Relaxed surfaces of CsAlO2 (Fd-3m)

Miller indices refer to the conventional cell with roughly a = 8.1 Å. A slab's termination, or an adsorbate's site, needn't be the most stable one. Unless it was free, the lattice is the bulk crystal's, which may come from another functional.

A (111) slab with CO added as an adsorbate (8 Al, 1 C, 8 Cs and 17 O atoms), relaxed in RPBE with the first 19 atoms held:
34
Lattice="5.8688 0 0 0 10.165 0 0 0 25.9636" pbc="T T F"
O 4.402 2.46 7.02
Cs 1.467 3.47 6.961
Cs 4.402 9.966 7.012
Al 4.402 2.565 8.78
Al 1.467 7.628 9.163
O 2.954 6.822 9.344
O 5.849 6.822 9.344
O 1.467 9.329 9.26
O 2.96 1.66 9.429
O 5.843 1.66 9.429
O 4.402 4.233 9.458
Al 1.467 0.847 9.935
Al 4.402 5.93 9.935
Cs 1.467 4.235 11.133
Cs 4.402 9.318 11.133
O 1.467 0.847 11.732
O 4.402 5.93 11.732
Cs 4.402 2.541 12.331
Cs 1.467 7.624 12.331
Al 1.432 0.924 13.525
Al 4.311 5.905 13.527
O 2.754 5.162 13.904
O 1.349 2.613 14
O 5.848 0.011 14.11
O 2.917 0.095 14.138
O 4.335 7.651 14.075
O 5.708 5.074 14.233
Al 4.358 9.349 14.266
Al 1.392 4.284 14.618
O 1.633 4.08 16.42
Cs 4.48 2.641 16.483
C 1.961 5.091 17.334
Cs 5.201 6.828 17.271
O 3.037 4.883 17.961

A (111) slab with CO added as an adsorbate (8 Al, 1 C, 8 Cs and 17 O atoms), relaxed in RPBE with the first 19 atoms held:
34
Lattice="5.8688 0 0 0 10.165 0 0 0 25.9636" pbc="T T F"
O 4.402 2.46 7.02
Cs 1.467 3.47 6.961
Cs 4.402 9.966 7.012
Al 4.402 2.565 8.78
Al 1.467 7.628 9.163
O 2.954 6.822 9.344
O 5.849 6.822 9.344
O 1.467 9.329 9.26
O 2.96 1.66 9.429
O 5.843 1.66 9.429
O 4.402 4.233 9.458
Al 1.467 0.847 9.935
Al 4.402 5.93 9.935
Cs 1.467 4.235 11.133
Cs 4.402 9.318 11.133
O 1.467 0.847 11.732
O 4.402 5.93 11.732
Cs 4.402 2.541 12.331
Cs 1.467 7.624 12.331
Al 1.474 0.918 13.528
Al 4.335 5.896 13.528
O 2.753 5.225 13.942
O 1.496 2.596 14.013
O 5.711 4.959 14.106
O 4.427 7.638 14.091
O 2.909 10.146 14.137
O 0.032 0.005 14.156
Al 4.411 9.336 14.26
Al 1.402 4.275 14.589
O 1.594 4.197 16.429
Cs 1.494 8.333 16.822
Cs 4.493 3.724 17.021
C 1.487 5.415 17.08
O 2.291 5.593 18.04

A (111) slab with CO added as an adsorbate (8 Al, 1 C, 8 Cs and 17 O atoms), relaxed in RPBE with the first 19 atoms held:
34
Lattice="5.8688 0 0 0 10.165 0 0 0 25.9636" pbc="T T F"
O 4.402 2.46 7.02
Cs 1.467 3.47 6.961
Cs 4.402 9.966 7.012
Al 4.402 2.565 8.78
Al 1.467 7.628 9.163
O 2.954 6.822 9.344
O 5.849 6.822 9.344
O 1.467 9.329 9.26
O 2.96 1.66 9.429
O 5.843 1.66 9.429
O 4.402 4.233 9.458
Al 1.467 0.847 9.935
Al 4.402 5.93 9.935
Cs 1.467 4.235 11.133
Cs 4.402 9.318 11.133
O 1.467 0.847 11.732
O 4.402 5.93 11.732
Cs 4.402 2.541 12.331
Cs 1.467 7.624 12.331
Al 1.468 0.871 13.534
Al 4.47 5.847 13.522
O 0.161 5.108 13.9
O 1.47 2.524 14.133
O 3.078 4.926 14.099
O 4.388 7.566 14.138
O 2.938 10.138 14.099
O 5.863 10.141 14.091
Al 4.403 9.266 14.272
Al 1.522 4.244 14.622
Cs 4.287 2.498 16.354
O 1.57 4.356 16.455
C 0.494 4.789 17.243
Cs 3.679 6.502 17.435
O 0.812 5.567 18.181

A (111) slab (8 Al, 8 Cs and 16 O atoms), relaxed in RPBE with the first 19 atoms held:
32
Lattice="5.8688 0 0 0 10.165 0 0 0 25.9636" pbc="T T F"
O 4.402 2.46 7.02
Cs 1.467 3.47 6.961
Cs 4.402 9.966 7.012
Al 4.402 2.565 8.78
Al 1.467 7.628 9.163
O 2.954 6.822 9.344
O 5.849 6.822 9.344
O 1.467 9.329 9.26
O 2.96 1.66 9.429
O 5.843 1.66 9.429
O 4.402 4.233 9.458
Al 1.467 0.847 9.935
Al 4.402 5.93 9.935
Cs 1.467 4.235 11.133
Cs 4.402 9.318 11.133
O 1.467 0.847 11.732
O 4.402 5.93 11.732
Cs 4.402 2.541 12.331
Cs 1.467 7.624 12.331
Al 1.484 0.894 13.528
Al 4.366 5.877 13.531
O 1.548 2.567 14.02
O 2.801 5.209 14.012
O 0.013 0.011 14.121
O 5.782 4.98 14.074
O 2.916 10.096 14.097
O 4.47 7.599 14.181
Al 4.42 9.308 14.284
Al 1.436 4.22 14.704
Cs 1.499 7.008 16.449
Cs 4.374 3.291 16.526
O 1.475 4.339 16.461

A (111) slab with H2O added as an adsorbate (8 Al, 8 Cs, 2 H and 17 O atoms), relaxed in RPBE with the first 19 atoms held:
35
Lattice="5.8688 0 0 0 10.165 0 0 0 25.9636" pbc="T T F"
O 4.402 2.46 7.02
Cs 1.467 3.47 6.961
Cs 4.402 9.966 7.012
Al 4.402 2.565 8.78
Al 1.467 7.628 9.163
O 2.954 6.822 9.344
O 5.849 6.822 9.344
O 1.467 9.329 9.26
O 2.96 1.66 9.429
O 5.843 1.66 9.429
O 4.402 4.233 9.458
Al 1.467 0.847 9.935
Al 4.402 5.93 9.935
Cs 1.467 4.235 11.133
Cs 4.402 9.318 11.133
O 1.467 0.847 11.732
O 4.402 5.93 11.732
Cs 4.402 2.541 12.331
Cs 1.467 7.624 12.331
Al 1.504 0.914 13.528
Al 4.407 5.902 13.525
O 1.584 2.598 14.011
O 5.847 5.014 14.009
O 0.026 0.067 14.134
O 2.897 5.192 14.114
O 4.466 7.641 14.088
O 2.953 10.157 14.109
Al 4.447 9.339 14.273
Al 1.458 4.265 14.629
O 1.479 4.195 16.434
Cs 4.357 2.918 16.5
H 0.774 4.66 16.972
Cs 2.901 6.788 17.044
O 5.324 5.409 17.905
H 5.524 5.288 18.847

A (111) slab with H2O added as an adsorbate (8 Al, 8 Cs, 2 H and 17 O atoms), relaxed in RPBE with the first 19 atoms held:
35
Lattice="5.8688 0 0 0 10.165 0 0 0 25.9636" pbc="T T F"
O 4.402 2.46 7.02
Cs 1.467 3.47 6.961
Cs 4.402 9.966 7.012
Al 4.402 2.565 8.78
Al 1.467 7.628 9.163
O 2.954 6.822 9.344
O 5.849 6.822 9.344
O 1.467 9.329 9.26
O 2.96 1.66 9.429
O 5.843 1.66 9.429
O 4.402 4.233 9.458
Al 1.467 0.847 9.935
Al 4.402 5.93 9.935
Cs 1.467 4.235 11.133
Cs 4.402 9.318 11.133
O 1.467 0.847 11.732
O 4.402 5.93 11.732
Cs 4.402 2.541 12.331
Cs 1.467 7.624 12.331
Al 1.468 0.894 13.521
Al 4.402 5.889 13.536
O 1.47 2.572 14.001
O 0.038 5.127 14.046
O 2.895 5.132 14.046
O 0.019 10.143 14.11
O 2.914 10.138 14.108
O 4.406 7.613 14.185
Al 4.403 9.322 14.29
Al 1.468 4.224 14.666
O 1.469 4.284 16.443
Cs 1.473 7.059 16.421
H 1.474 1.465 16.876
Cs 4.409 3.155 16.859
H 1.474 3.127 17.058
O 1.48 2.101 17.61

A (111) slab with H2O added as an adsorbate (8 Al, 8 Cs, 2 H and 17 O atoms), relaxed in RPBE with the first 19 atoms held:
35
Lattice="5.8688 0 0 0 10.165 0 0 0 25.9636" pbc="T T F"
O 4.402 2.46 7.02
Cs 1.467 3.47 6.961
Cs 4.402 9.966 7.012
Al 4.402 2.565 8.78
Al 1.467 7.628 9.163
O 2.954 6.822 9.344
O 5.849 6.822 9.344
O 1.467 9.329 9.26
O 2.96 1.66 9.429
O 5.843 1.66 9.429
O 4.402 4.233 9.458
Al 1.467 0.847 9.935
Al 4.402 5.93 9.935
Cs 1.467 4.235 11.133
Cs 4.402 9.318 11.133
O 1.467 0.847 11.732
O 4.402 5.93 11.732
Cs 4.402 2.541 12.331
Cs 1.467 7.624 12.331
Al 1.464 0.871 13.52
Al 4.397 5.864 13.525
O 2.917 5.046 14.037
O 1.435 2.525 14.088
O 0.021 5.083 14.055
O 0.032 10.086 14.092
O 2.923 10.132 14.1
O 4.37 7.565 14.187
Al 4.399 9.269 14.394
Al 1.464 4.202 14.721
H 3.643 0.345 16.105
H 5.205 0.319 16.104
Cs 1.466 7.089 16.356
O 4.415 9.965 16.391
O 1.474 4.393 16.478
Cs 4.398 3.724 16.705

A (111) slab with H2O added as an adsorbate (8 Al, 8 Cs, 2 H and 17 O atoms), relaxed in RPBE with the first 19 atoms held:
35
Lattice="5.8688 0 0 0 10.165 0 0 0 25.9636" pbc="T T F"
O 4.402 2.46 7.02
Cs 1.467 3.47 6.961
Cs 4.402 9.966 7.012
Al 4.402 2.565 8.78
Al 1.467 7.628 9.163
O 2.954 6.822 9.344
O 5.849 6.822 9.344
O 1.467 9.329 9.26
O 2.96 1.66 9.429
O 5.843 1.66 9.429
O 4.402 4.233 9.458
Al 1.467 0.847 9.935
Al 4.402 5.93 9.935
Cs 1.467 4.235 11.133
Cs 4.402 9.318 11.133
O 1.467 0.847 11.732
O 4.402 5.93 11.732
Cs 4.402 2.541 12.331
Cs 1.467 7.624 12.331
Al 1.471 0.923 13.519
Al 4.373 5.897 13.526
O 1.314 2.605 13.988
O 2.932 5.016 14.03
O 3.023 0.182 14.091
O 0.025 5.24 14.149
O 4.241 7.646 14.114
O 0.114 10.054 14.145
Al 4.425 9.38 14.392
Al 1.442 4.246 14.709
H 3.705 7.976 15.671
H 2.913 9.255 16.193
O 3.753 8.771 16.329
Cs 4.27 3.039 16.364
O 1.478 4.236 16.477
Cs 0.704 6.647 16.982

A (111) slab with H2O added as an adsorbate (8 Al, 8 Cs, 2 H and 17 O atoms), relaxed in RPBE with the first 19 atoms held:
35
Lattice="5.8688 0 0 0 10.165 0 0 0 25.9636" pbc="T T F"
O 4.402 2.46 7.02
Cs 1.467 3.47 6.961
Cs 4.402 9.966 7.012
Al 4.402 2.565 8.78
Al 1.467 7.628 9.163
O 2.954 6.822 9.344
O 5.849 6.822 9.344
O 1.467 9.329 9.26
O 2.96 1.66 9.429
O 5.843 1.66 9.429
O 4.402 4.233 9.458
Al 1.467 0.847 9.935
Al 4.402 5.93 9.935
Cs 1.467 4.235 11.133
Cs 4.402 9.318 11.133
O 1.467 0.847 11.732
O 4.402 5.93 11.732
Cs 4.402 2.541 12.331
Cs 1.467 7.624 12.331
Al 1.495 0.905 13.53
Al 4.406 5.901 13.524
O 1.557 2.586 14.027
O 0.001 5.045 14.008
O 0.022 0.045 14.122
O 2.917 5.145 14.098
O 4.442 7.634 14.093
O 2.943 10.153 14.115
Al 4.436 9.333 14.279
Al 1.464 4.258 14.621
O 1.44 4.221 16.44
H 5.355 6.306 16.443
Cs 4.325 3.156 16.556
H 0.753 4.832 16.838
Cs 2.512 7.033 17.192
O 5.384 6.001 17.367
